Relaxed structures from a DFT study of these cases:
- an O vacancy with added H near the interface of amorphous Al2O3 on bixbyite In2O3(001)
- an O vacancy near the interface of amorphous Al2O3 on bixbyite In2O3(001)

They can include metastable forms and reference structures, such as a clean host or a free molecule. Learned potentials proposed many of the starting structures, and made any amorphous part.

A periodic cell (Al44HIn48O137, charge +3), relaxed in r2SCAN:
230
Lattice="10.1571 0 0 0 10.1571 0 0 0 26.5713" pbc="T T T"
O 9.592 3.225 0.005
O 8.81 6.338 0.012
O 6.529 4.06 0.091
O 1.962 4.51 0.275
O 3.879 9.473 0.325
In 2.687 7.773 0.959
In 7.875 2.692 1.123
In 0.092 4.954 1.102
In 0.218 9.835 1.069
In 5.29 0.565 1.239
In 2.712 2.784 1.231
In 7.61 7.759 1.155
In 5.36 5.429 1.274
O 9.316 1.239 2.089
O 1.214 6.442 2.135
O 6.311 9.098 2.133
O 4.214 4.023 2.223
O 4.013 6.789 2.34
O 1.727 9.169 2.406
O 3.667 1.333 2.535
O 8.743 4.126 2.49
O 6.802 6.338 2.533
O 9.083 8.661 2.469
O 6.509 1.739 2.613
O 1.379 3.631 2.683
In 7.83 0.12 3.315
In 2.665 5.242 3.305
In 0.487 7.758 3.641
In 9.984 2.666 3.671
In 5.522 7.755 3.661
In 4.925 2.669 3.752
In 2.67 0.149 3.977
In 7.798 5.217 4.056
O 1.354 1.694 4.83
O 6.448 3.67 4.827
O 9.117 6.8 4.801
O 4.011 8.719 4.759
O 8.75 1.257 4.869
O 3.661 4.133 4.904
O 1.738 6.343 4.88
O 6.8 9.187 4.851
O 6.323 6.433 5.24
O 1.259 9.099 5.207
O 4.105 1.328 5.272
O 9.216 4.019 5.262
In 0.163 0.484 6.201
In 2.691 2.694 6.201
In 7.788 2.684 6.206
In 5.224 4.89 6.216
In 0.17 5.57 6.197
In 2.678 7.767 6.193
In 7.762 7.77 6.182
In 5.237 9.956 6.18
O 6.346 1.348 7.17
O 1.269 4.032 7.215
O 4.105 6.425 7.198
O 9.196 9.108 7.173
O 3.654 9.192 7.546
O 1.729 1.267 7.586
O 9.12 1.717 7.647
O 6.801 4.106 7.557
O 8.742 6.352 7.551
O 1.352 6.8 7.645
O 6.427 8.738 7.619
O 4.023 3.648 7.672
In 7.766 0.149 8.354
In 2.686 5.224 8.392
In 0.517 2.678 8.738
In 5.577 2.679 8.724
In 4.872 7.784 8.707
In 9.957 7.77 8.714
In 2.697 0.148 9.084
In 7.772 5.237 9.053
O 6.406 6.811 9.827
O 6.805 1.241 9.926
O 4.042 1.719 9.934
O 9.143 3.663 9.865
O 1.33 8.733 9.871
O 8.726 9.213 9.939
O 1.746 4.121 10.009
O 3.624 6.351 9.96
O 6.377 4.038 10.3
O 9.189 6.438 10.338
O 4.11 9.117 10.336
O 1.276 1.346 10.37
In 7.807 2.676 11.192
In 0.164 4.893 11.245
In 5.213 5.565 11.197
In 2.667 7.77 11.247
In 7.72 7.803 11.213
In 5.231 0.508 11.282
In 2.712 2.666 11.315
In 0.133 9.959 11.256
O 4.154 4.04 12.24
O 6.299 9.135 12.317
O 9.223 1.346 12.362
O 1.198 6.386 12.425
O 6.492 1.802 12.601
O 8.796 4.103 12.632
O 6.733 6.383 12.552
O 1.698 9.126 12.61
O 3.974 6.829 12.703
O 9.051 8.748 12.668
O 3.686 1.287 12.845
O 1.374 3.586 12.771
In 7.723 0.14 13.443
In 2.709 5.24 13.412
In 5.006 2.733 13.809
In 9.988 2.706 13.807
In 5.489 7.727 13.801
In 0.36 7.775 13.815
In 7.803 5.308 13.97
In 2.652 10.125 14.165
H 2.544 2.608 14.923
O 3.495 3.924 14.864
O 8.945 6.794 14.905
O 6.6 3.76 14.961
O 4.309 9.179 14.958
O 6.959 8.935 15.055
O 8.862 1.054 15.166
O 6.094 1.33 15.185
O 0.947 9.294 15.204
O 2.031 1.806 15.274
O 6.287 6.345 15.317
O 2.292 6.377 15.341
O 9.07 3.606 15.504
Al 7.572 2.33 15.693
Al 5.652 9.925 15.82
Al 7.823 7.71 16.029
Al 9.915 10.127 16.209
Al 2.988 4.894 16.308
Al 6.176 4.882 16.302
O 1.296 4.1 16.4
Al 9.749 4.745 16.813
Al 1.495 2.417 16.882
Al 1.678 7.017 16.899
O 9.012 8.823 16.952
O 4.708 4.222 17.066
O 7.744 4.925 17.282
O 0.037 6.429 17.266
O 7.304 2.192 17.435
O 0.514 1.059 17.471
O 6.966 7.413 17.555
O 5.706 9.905 17.555
O 2.815 5.96 17.773
O 1.426 8.438 17.952
O 2.443 2.88 18.345
O 9.767 3.837 18.419
Al 9.81 7.976 18.393
Al 4.205 3.321 18.522
Al 6.537 0.962 18.632
Al 8.011 3.359 18.619
Al 7.467 6.116 18.719
Al 5.912 8.357 18.726
O 4.146 8.006 18.939
Al 0.735 0.662 19.27
O 5.002 1.902 19.309
Al 2.585 8.699 19.304
Al 1.096 3.614 19.456
Al 3.382 6.239 19.476
O 7.039 4.479 19.585
O 8.904 6.875 19.556
O 9.749 9.473 19.586
O 6.899 9.639 19.647
O 2.459 0.271 19.651
O 4.309 4.628 19.651
O 7.67 1.955 19.798
O 6.255 6.883 19.77
O 0.35 2.141 20.175
O 1.93 4.861 20.329
O 2.075 7.324 20.275
Al 8.324 9.625 20.729
Al 3.936 1.021 20.752
Al 5.925 5.487 20.8
Al 6.438 2.628 20.98
O 4.233 6.286 21.271
Al 3.659 4.241 21.408
Al 8.597 6.706 21.364
O 3.088 2.477 21.46
Al 9.285 2.293 21.566
O 5.559 1.232 21.691
O 5.444 3.963 21.737
Al 1.681 6.181 21.7
O 3.718 9.526 21.741
O 9.114 0.548 21.947
O 7.315 5.677 21.92
O 7.936 8.304 21.857
O 7.772 2.995 22.068
O 10.087 6.074 22.059
Al 3.982 7.764 22.252
O 0.169 3.404 22.466
O 2.529 4.666 22.732
Al 1.836 2.861 22.834
O 1.45 0.981 22.893
O 2.383 7.395 22.869
Al 2.897 0.021 23.183
Al 7.003 4.223 23.178
Al 10.125 0.088 23.392
Al 6.955 8.252 23.407
Al 5.728 1.165 23.471
Al 9.995 4.925 23.479
O 5.232 7.728 23.5
O 0.086 8.591 23.944
O 6.906 10.006 23.969
O 4.086 0.958 24.069
O 6.177 2.721 24.132
O 8.471 4.622 24.241
O 6.138 5.36 24.222
O 7.961 7.325 24.474
O 1.613 3.173 24.593
O 0.874 5.895 24.587
Al 1.755 7.726 24.571
O 2.497 9.373 24.638
O 9.467 1.086 24.744
Al 4.843 6.338 24.931
Al 2.344 4.889 25.177
O 4.117 4.577 25.322
Al 7.923 0.358 25.381
Al 7.496 5.743 25.353
O 3.147 6.814 25.444
Al 9.452 7.767 25.413
Al 0.457 2.255 25.587
Al 5.296 3.272 25.572
Al 3.232 0.485 25.745
O 6.027 6.738 26.314
O 0.892 8.086 26.311
O 8.617 9.158 26.306
O 4.234 2.007 26.411
O 1.595 1.173 26.51
O 6.929 1.198 26.495

A periodic cell (Al44HIn48O137, net moment 1 μB), relaxed in r2SCAN:
230
Lattice="10.1571 0 0 0 10.1571 0 0 0 26.5713" pbc="T T T"
O 6.501 4.054 0.1
O 1.963 4.521 0.263
O 3.885 9.482 0.329
In 2.68 7.781 0.951
In 7.878 2.707 1.111
In 0.089 4.968 1.084
In 7.609 7.765 1.142
In 0.215 9.843 1.063
In 5.293 0.579 1.242
In 2.709 2.795 1.236
In 5.354 5.444 1.257
O 9.315 1.253 2.078
O 1.206 6.449 2.127
O 6.312 9.104 2.125
O 4.21 4.037 2.219
O 4.011 6.799 2.324
O 1.725 9.177 2.398
O 3.666 1.341 2.534
O 8.742 4.142 2.47
O 6.801 6.345 2.515
O 9.081 8.669 2.456
O 6.509 1.75 2.609
O 1.37 3.644 2.672
In 7.828 0.128 3.319
In 2.664 5.251 3.311
In 0.483 7.765 3.645
In 9.981 2.675 3.677
In 5.522 7.763 3.666
In 4.922 2.678 3.758
In 2.67 0.154 3.984
In 7.793 5.224 4.055
O 1.353 1.699 4.821
O 6.449 3.674 4.822
O 9.109 6.809 4.791
O 4.004 8.724 4.751
O 6.795 9.192 4.847
O 8.748 1.266 4.862
O 3.66 4.137 4.898
O 1.732 6.354 4.871
O 9.21 4.026 5.25
O 6.321 6.435 5.228
O 1.253 9.106 5.2
O 4.107 1.332 5.269
In 0.158 0.487 6.216
In 2.689 2.697 6.215
In 7.781 2.688 6.224
In 5.224 4.894 6.233
In 0.162 5.578 6.209
In 2.675 7.773 6.207
In 7.76 7.774 6.2
In 5.234 9.961 6.202
O 6.342 1.351 7.189
O 1.266 4.037 7.199
O 4.102 6.432 7.188
O 9.19 9.111 7.18
O 8.736 6.349 7.545
O 3.651 9.197 7.545
O 1.724 1.271 7.577
O 9.116 1.717 7.64
O 6.797 4.111 7.556
O 1.344 6.809 7.642
O 6.42 8.74 7.622
O 4.025 3.648 7.672
In 7.76 0.153 8.4
In 2.681 5.227 8.414
In 0.504 2.689 8.75
In 4.872 7.781 8.734
In 9.953 7.771 8.744
In 5.571 2.68 8.765
In 2.692 0.155 9.096
In 7.776 5.23 9.074
O 6.418 6.809 9.84
O 4.029 1.711 9.947
O 9.119 3.649 9.866
O 3.633 6.361 9.947
O 1.329 8.749 9.882
O 6.796 1.247 9.968
O 1.722 4.115 9.988
O 8.722 9.2 9.953
O 6.375 4.034 10.302
O 9.194 6.426 10.332
O 4.105 9.127 10.335
O 1.261 1.349 10.355
In 5.232 5.565 11.227
In 5.208 0.504 11.332
In 2.68 2.663 11.332
In 7.792 2.694 11.27
In 0.14 4.863 11.281
In 2.665 7.79 11.263
In 7.738 7.77 11.265
In 0.129 9.983 11.289
O 4.143 4.008 12.176
O 1.216 6.41 12.343
O 6.295 9.102 12.317
O 9.214 1.367 12.38
O 8.764 4.1 12.646
O 6.791 6.33 12.596
O 3.998 6.827 12.649
O 6.444 1.788 12.671
O 9.086 8.767 12.676
O 1.683 9.159 12.665
O 1.369 3.627 12.761
O 3.636 1.289 12.88
In 7.726 0.136 13.409
In 2.712 5.248 13.371
In 4.921 2.758 13.841
In 5.505 7.643 13.828
In 0.415 7.724 13.805
In 10.013 2.722 13.916
In 7.875 5.294 14.135
In 2.594 0.021 14.251
O 3.812 4.272 14.824
O 8.864 7.023 14.839
O 4.193 9.026 14.956
O 6.874 9.02 15.043
O 1.134 1.4 15.116
O 6.685 3.612 15.074
O 8.68 1.129 15.195
O 2.121 6.322 15.238
O 5.76 1.298 15.277
O 6.117 6.198 15.276
O 9.306 4.14 15.355
O 1.13 8.912 15.459
Al 7.262 2.065 15.774
Al 5.456 9.85 15.829
Al 8.007 8.046 15.991
Al 0.007 0.173 16.105
Al 6.011 4.775 16.266
Al 3.036 4.965 16.282
H 3.319 1.501 16.411
O 1.561 3.926 16.414
Al 0.007 4.795 16.736
Al 1.656 7.323 16.675
Al 1.863 2.176 16.764
O 9.137 9.075 16.92
O 4.613 4.135 17.133
O 0.073 6.532 17.183
O 7.457 4.876 17.397
O 7.085 7.596 17.402
O 0.626 1.096 17.544
O 7.298 2.067 17.54
O 5.624 9.84 17.549
O 2.823 6.146 17.643
O 1.445 8.516 18.039
O 9.74 3.955 18.333
Al 7.981 3.459 18.431
Al 7.599 6.3 18.439
Al 9.851 8.151 18.384
O 2.409 2.832 18.488
Al 4.145 3.216 18.558
Al 5.854 8.276 18.629
Al 6.484 0.817 18.701
O 4.132 8.003 18.99
Al 0.74 0.724 19.291
O 4.976 1.8 19.339
Al 1.064 3.626 19.387
Al 3.32 6.221 19.412
O 6.207 6.598 19.419
Al 2.593 8.732 19.365
O 8.908 6.956 19.472
O 6.775 9.427 19.635
O 9.713 9.558 19.61
O 6.907 3.926 19.719
O 4.264 4.571 19.669
O 2.442 0.288 19.761
O 7.696 1.467 20.007
O 0.285 2.213 20.181
O 1.855 4.923 20.257
O 2.092 7.35 20.317
Al 5.931 5.329 20.617
Al 8.212 9.856 20.671
Al 3.931 1.027 20.769
Al 6.499 2.583 20.919
O 4.286 6.277 21.221
Al 8.569 6.798 21.281
Al 3.699 4.253 21.438
O 3.101 2.494 21.507
Al 9.281 2.288 21.595
O 5.54 1.243 21.72
O 7.311 5.685 21.737
Al 1.657 6.189 21.662
O 5.452 3.954 21.794
O 7.894 8.387 21.803
O 3.736 9.514 21.762
O 9.161 0.555 22.017
O 10.05 6.131 22.022
O 7.768 2.966 22.099
Al 3.991 7.738 22.201
O 0.161 3.412 22.515
O 2.502 4.692 22.693
Al 1.839 2.872 22.825
O 1.488 0.987 22.924
O 2.402 7.373 22.87
Al 6.941 4.247 23.096
Al 2.93 0.012 23.195
Al 0.005 0.088 23.4
Al 9.956 4.969 23.423
Al 6.945 8.307 23.353
Al 5.734 1.201 23.473
O 5.221 7.763 23.488
O 0.108 8.584 23.944
O 6.908 10.04 23.972
O 4.109 0.94 24.105
O 6.168 2.747 24.153
O 8.429 4.676 24.175
O 6.124 5.413 24.157
O 7.953 7.379 24.432
O 1.675 3.158 24.599
O 0.864 5.882 24.563
Al 1.758 7.725 24.553
O 2.494 9.375 24.651
O 9.499 1.076 24.772
Al 4.834 6.372 24.893
Al 2.338 4.885 25.157
O 4.119 4.598 25.297
Al 7.483 5.799 25.276
Al 7.933 0.372 25.372
O 3.14 6.824 25.443
Al 9.448 7.784 25.393
Al 0.481 2.266 25.576
Al 5.279 3.283 25.575
Al 3.237 0.492 25.746
O 6.024 6.748 26.283
O 0.884 8.083 26.31
O 8.614 9.164 26.297
O 4.231 2.022 26.421
O 1.604 1.183 26.521
O 6.942 1.199 26.5
O 9.595 3.243 26.546
O 8.796 6.353 26.538

A periodic cell (Al44HIn48O137, charge +3), relaxed in r2SCAN:
230
Lattice="10.1571 0 0 0 10.1571 0 0 0 26.5713" pbc="T T T"
O 9.578 3.233 0.014
O 8.822 6.356 0.007
O 6.497 4.046 0.112
O 1.957 4.512 0.267
O 3.869 9.491 0.323
In 2.683 7.788 0.955
In 7.862 2.694 1.129
In 0.085 4.955 1.112
In 7.611 7.768 1.149
In 0.214 9.851 1.065
In 5.286 0.573 1.238
In 2.706 2.788 1.23
In 5.364 5.438 1.28
O 9.31 1.244 2.096
O 1.209 6.448 2.131
O 6.305 9.102 2.132
O 4.202 4.034 2.226
O 4.008 6.798 2.333
O 1.717 9.179 2.405
O 3.655 1.337 2.535
O 8.73 4.129 2.496
O 6.802 6.348 2.535
O 9.077 8.668 2.468
O 6.498 1.739 2.621
O 1.366 3.635 2.679
In 7.82 0.119 3.321
In 2.658 5.246 3.306
In 0.473 7.758 3.642
In 9.972 2.666 3.679
In 5.514 7.76 3.664
In 4.909 2.669 3.756
In 2.659 0.148 3.982
In 7.781 5.215 4.063
O 1.337 1.687 4.836
O 6.432 3.664 4.838
O 9.103 6.799 4.807
O 3.996 8.714 4.766
O 8.737 1.251 4.879
O 3.643 4.128 4.909
O 1.723 6.342 4.878
O 6.786 9.183 4.86
O 6.306 6.427 5.244
O 1.242 9.096 5.212
O 4.091 1.322 5.277
O 9.194 4.011 5.267
In 0.146 0.475 6.215
In 2.671 2.684 6.207
In 7.77 2.673 6.218
In 5.207 4.882 6.224
In 0.152 5.561 6.198
In 2.661 7.763 6.201
In 7.744 7.76 6.194
In 5.219 9.947 6.193
O 6.328 1.335 7.188
O 1.242 4.016 7.212
O 4.086 6.417 7.203
O 9.176 9.098 7.197
O 1.711 1.255 7.601
O 6.776 4.087 7.575
O 8.715 6.333 7.558
O 1.33 6.787 7.642
O 6.41 8.726 7.635
O 3.636 9.185 7.563
O 9.098 1.704 7.663
O 4.004 3.633 7.675
In 7.747 0.136 8.38
In 2.663 5.209 8.386
In 5.547 2.66 8.739
In 9.933 7.745 8.721
In 4.849 7.773 8.723
In 0.496 2.661 8.757
In 2.672 0.139 9.11
In 7.741 5.215 9.07
O 6.369 6.781 9.841
O 6.763 1.214 9.947
O 9.108 3.631 9.9
O 1.308 8.708 9.863
O 4.015 1.721 9.976
O 1.727 4.095 9.982
O 3.599 6.333 9.961
O 8.705 9.194 9.982
O 6.33 4.016 10.329
O 9.15 6.407 10.336
O 1.255 1.33 10.401
O 4.08 9.106 10.358
In 7.75 2.641 11.214
In 0.159 4.878 11.242
In 5.145 5.535 11.221
In 7.694 7.772 11.215
In 5.186 0.5 11.321
In 2.687 2.689 11.344
In 2.633 7.735 11.259
In 0.134 9.902 11.277
O 9.169 1.26 12.339
O 4.114 4.045 12.345
O 6.264 9.109 12.321
O 1.195 6.37 12.352
O 6.669 6.396 12.542
O 1.691 9.127 12.601
O 6.443 1.77 12.658
O 1.333 3.637 12.737
O 8.762 4.051 12.665
O 3.93 6.796 12.734
O 9.023 8.594 12.771
O 3.608 1.305 12.907
In 7.703 0.056 13.438
In 2.625 5.269 13.568
In 9.983 2.616 13.721
In 5.399 7.742 13.817
In 4.934 2.722 13.884
In 7.704 5.296 13.892
In 0.453 7.73 13.87
In 2.543 0.021 14.2
H 2.156 2.695 14.906
O 6.668 3.743 14.977
O 3.426 3.914 14.994
O 4.226 9.208 14.979
O 1.487 1.985 15.115
O 1.923 6.787 15.082
O 6.886 8.88 15.076
O 0.823 9.434 15.128
O 8.679 0.94 15.16
O 8.951 6.414 15.19
O 5.952 1.349 15.268
O 6.255 6.331 15.297
Al 7.501 2.248 15.701
O 9.176 3.329 15.656
Al 5.584 9.91 15.852
Al 7.742 7.636 16.053
O 1.163 4.384 16.205
Al 9.801 10.106 16.202
Al 6.196 4.88 16.305
Al 9.611 5.106 16.535
Al 0.527 2.746 16.626
Al 2.94 4.448 16.651
Al 1.715 7.032 16.819
O 8.976 8.741 16.933
O 4.84 4.114 17.106
O 7.797 4.961 17.252
O 0.324 1.123 17.414
O 0.122 6.488 17.422
O 7.299 2.187 17.453
O 2.921 5.989 17.604
O 6.888 7.37 17.567
O 5.722 9.899 17.586
O 1.49 8.505 17.86
O 2.538 3.198 18.085
O 9.863 3.737 18.163
Al 9.882 7.992 18.398
Al 6.586 0.961 18.642
Al 4.305 3.294 18.558
Al 8.07 3.392 18.55
Al 7.488 6.152 18.75
Al 5.922 8.368 18.753
O 4.164 8.004 18.931
Al 0.76 0.713 19.155
Al 2.609 8.744 19.238
O 5.061 1.89 19.35
Al 1.176 3.666 19.291
Al 3.371 6.248 19.405
O 9.814 9.498 19.545
O 2.496 0.329 19.573
O 7.126 4.521 19.554
O 4.365 4.662 19.625
O 8.91 6.933 19.574
O 6.962 9.654 19.646
O 7.754 2.009 19.807
O 6.292 6.926 19.827
O 0.425 2.209 20.063
O 1.953 4.93 20.202
O 2.067 7.366 20.202
Al 3.951 1.028 20.75
Al 8.399 9.607 20.708
Al 5.943 5.503 20.802
Al 6.46 2.612 20.997
O 4.223 6.291 21.254
Al 9.277 2.321 21.436
O 3.106 2.509 21.405
Al 3.684 4.277 21.374
Al 8.613 6.716 21.375
Al 1.69 6.213 21.634
O 5.574 1.227 21.703
O 5.463 3.968 21.709
O 3.714 9.548 21.717
O 9.168 0.577 21.884
O 7.334 5.676 21.927
O 7.977 8.322 21.865
O 10.112 6.084 22.04
O 7.783 2.983 22.084
Al 3.991 7.776 22.227
O 0.16 3.418 22.364
O 2.495 4.69 22.637
Al 1.816 2.893 22.764
O 2.385 7.419 22.828
O 1.475 1.021 22.89
Al 2.91 0.043 23.171
Al 7.047 4.223 23.186
Al 10.133 0.135 23.364
Al 6.971 8.272 23.395
Al 5.745 1.177 23.479
Al 10.053 4.91 23.457
O 5.249 7.731 23.472
O 0.098 8.638 23.932
O 6.918 10.018 23.967
O 4.096 0.979 24.063
O 6.193 2.732 24.138
O 8.517 4.641 24.231
O 6.168 5.358 24.227
O 1.523 3.272 24.524
O 7.978 7.349 24.466
Al 1.765 7.744 24.538
O 0.882 5.95 24.572
O 2.522 9.38 24.619
O 9.462 1.117 24.721
Al 4.857 6.336 24.915
Al 2.335 4.939 25.185
O 4.101 4.579 25.258
Al 7.531 5.772 25.331
Al 7.935 0.372 25.377
O 3.157 6.822 25.425
Al 9.475 7.79 25.398
Al 0.441 2.297 25.559
Al 5.285 3.286 25.562
Al 3.232 0.5 25.733
O 6.034 6.74 26.307
O 0.908 8.115 26.301
O 8.632 9.173 26.301
O 4.229 2.021 26.406
O 1.595 1.212 26.467
O 6.933 1.191 26.5

A periodic cell (Al44HIn48O137, charge +3), relaxed in r2SCAN:
230
Lattice="10.1571 0 0 0 10.1571 0 0 0 26.5713" pbc="T T T"
O 9.719 3.277 0.024
O 2.802 4.427 0.04
O 6.637 4.075 0.126
O 3.905 9.321 0.306
In 2.646 7.73 0.973
In 10.144 5.003 1.094
In 0.21 9.784 1.07
In 7.94 2.682 1.188
In 5.321 5.383 1.225
In 7.59 7.724 1.176
In 5.275 0.449 1.312
In 2.781 2.611 1.28
O 1.234 6.354 2.024
O 9.331 1.224 2.065
O 4.275 3.917 2.25
O 6.325 9.051 2.17
O 3.995 6.72 2.313
O 1.377 3.642 2.445
O 1.721 9.104 2.411
O 8.771 4.132 2.508
O 6.78 6.28 2.519
O 9.096 8.62 2.46
O 3.701 1.215 2.589
O 6.538 1.678 2.601
In 2.715 5.169 3.304
In 7.858 0.082 3.365
In 10.035 2.664 3.673
In 0.501 7.71 3.651
In 5.532 7.69 3.7
In 4.97 2.609 3.807
In 2.681 0.085 4.039
In 7.793 5.199 4.091
O 1.395 1.701 4.783
O 6.48 3.632 4.84
O 1.744 6.314 4.81
O 9.125 6.778 4.788
O 4.021 8.665 4.758
O 8.795 1.25 4.853
O 3.675 4.087 4.901
O 6.81 9.145 4.86
O 9.251 3.997 5.237
O 1.263 9.072 5.209
O 4.123 1.283 5.294
O 6.343 6.396 5.252
In 0.181 0.47 6.229
In 2.717 2.667 6.244
In 7.819 2.666 6.247
In 0.181 5.549 6.222
In 2.695 7.729 6.218
In 7.783 7.749 6.227
In 5.26 9.926 6.233
In 5.245 4.855 6.262
O 6.373 1.33 7.186
O 1.294 4.014 7.199
O 4.119 6.402 7.186
O 9.209 9.094 7.178
O 8.76 6.326 7.544
O 3.664 9.169 7.542
O 1.743 1.246 7.566
O 9.149 1.698 7.642
O 6.832 4.093 7.561
O 1.357 6.782 7.621
O 6.44 8.717 7.633
O 4.055 3.625 7.677
In 7.781 0.138 8.416
In 2.704 5.208 8.429
In 0.524 2.677 8.768
In 5.605 2.666 8.785
In 4.887 7.765 8.752
In 9.977 7.758 8.754
In 2.716 0.145 9.104
In 7.795 5.223 9.092
O 6.441 6.805 9.842
O 4.046 1.709 9.945
O 9.14 3.644 9.87
O 3.651 6.358 9.943
O 1.353 8.741 9.867
O 8.752 9.189 9.948
O 6.824 1.248 9.964
O 1.736 4.105 9.986
O 1.288 1.341 10.346
O 6.394 4.035 10.306
O 9.215 6.419 10.325
O 4.127 9.128 10.331
In 5.258 5.571 11.243
In 5.226 0.51 11.341
In 2.698 2.663 11.342
In 7.817 2.702 11.286
In 0.159 4.862 11.296
In 2.684 7.795 11.267
In 7.763 7.771 11.276
In 0.15 9.982 11.294
O 4.151 4.021 12.175
O 1.235 6.422 12.326
O 6.324 9.115 12.3
O 9.244 1.38 12.373
O 6.814 6.34 12.597
O 4.02 6.841 12.639
O 6.457 1.799 12.656
O 8.787 4.114 12.661
O 9.11 8.772 12.671
O 1.705 9.171 12.651
O 1.389 3.639 12.766
O 3.65 1.314 12.876
In 7.753 0.158 13.402
In 2.724 5.27 13.375
In 4.941 2.795 13.834
In 0.444 7.729 13.814
In 5.518 7.67 13.822
In 10.03 2.748 13.942
In 2.588 0.055 14.243
In 7.904 5.32 14.155
O 3.88 4.367 14.834
O 8.889 7.048 14.85
O 4.204 9.078 14.931
O 6.693 3.66 15.048
O 6.882 9.064 15.013
O 1.169 1.451 15.143
O 8.697 1.18 15.178
O 2.081 6.371 15.215
O 5.78 1.362 15.255
O 6.152 6.259 15.28
O 9.325 4.163 15.396
O 1.132 8.966 15.437
Al 7.285 2.124 15.771
Al 5.468 9.914 15.788
Al 7.997 8.079 15.969
Al 0.013 0.219 16.114
Al 5.978 4.809 16.232
Al 3.059 5.042 16.284
H 3.331 1.614 16.532
O 1.592 4.006 16.451
Al 1.67 7.399 16.658
Al 1.847 2.251 16.818
Al 0.022 4.845 16.778
O 9.121 9.115 16.896
O 4.603 4.192 17.158
O 0.112 6.584 17.229
O 7.435 4.915 17.374
O 7.064 7.666 17.392
O 7.311 2.136 17.54
O 5.648 9.943 17.505
O 0.58 1.174 17.559
O 2.959 6.303 17.59
O 1.398 8.624 17.983
Al 9.808 8.178 18.35
Al 7.973 3.532 18.442
O 9.741 4.037 18.402
Al 7.474 6.328 18.414
O 2.347 2.917 18.567
Al 4.09 3.28 18.569
Al 5.856 8.415 18.555
Al 6.475 0.907 18.684
O 4.144 8.231 18.977
Al 0.679 0.778 19.3
O 4.95 1.873 19.347
Al 3.665 6.448 19.307
O 5.987 6.588 19.293
Al 2.539 8.817 19.286
Al 1.022 3.658 19.514
O 8.776 6.989 19.459
O 6.766 9.496 19.611
O 9.683 9.578 19.62
O 6.875 4.009 19.724
O 4.154 4.642 19.692
O 2.382 0.341 19.765
O 7.662 1.536 20.019
O 2.103 7.315 20.109
O 0.215 2.236 20.24
Al 5.846 5.357 20.616
Al 3.879 1.062 20.745
O 1.766 4.784 20.668
Al 8.181 9.93 20.655
Al 6.448 2.635 20.907
O 4.304 6.39 21.193
Al 8.436 6.855 21.253
Al 1.454 6.38 21.44
O 3.028 2.468 21.522
Al 3.566 4.266 21.458
O 5.495 1.266 21.707
Al 9.23 2.347 21.653
O 5.372 3.984 21.779
O 7.157 5.798 21.773
O 7.851 8.46 21.795
O 3.667 9.529 21.753
O 9.919 6.194 21.995
O 9.094 0.607 22.054
O 7.707 3.052 22.113
Al 3.926 7.779 22.181
O 0.156 3.425 22.62
O 2.282 7.333 22.74
Al 1.848 2.823 22.915
O 1.434 0.969 23.006
Al 6.77 4.287 23.107
O 2.809 4.478 23.064
Al 2.887 0.012 23.189
Al 6.937 8.384 23.329
Al 10.091 0.096 23.411
Al 5.669 1.22 23.443
Al 9.834 4.994 23.395
O 5.192 7.881 23.477
O 0.043 8.582 23.954
O 6.87 10.088 23.991
O 4.07 0.903 24.131
O 6.077 2.762 24.161
O 8.29 4.734 24.154
O 5.894 5.384 24.282
O 0.831 5.807 24.53
O 7.846 7.396 24.457
Al 1.691 7.646 24.478
O 2.523 9.249 24.604
O 1.686 3.082 24.705
O 9.463 1.076 24.825
Al 2.425 4.85 24.795
Al 4.905 6.711 24.859
O 3.158 6.655 25.2
Al 7.381 5.776 25.314
Al 7.878 0.417 25.385
Al 9.366 7.814 25.393
Al 0.498 2.193 25.612
Al 3.247 0.351 25.735
Al 5.529 2.94 25.811
O 4.117 4.401 25.842
O 5.998 6.819 26.331
O 0.867 8.018 26.279
O 8.549 9.201 26.33
O 6.85 1.382 26.414
O 1.617 1.075 26.547
O 4.268 1.812 26.504
O 8.757 6.353 26.532
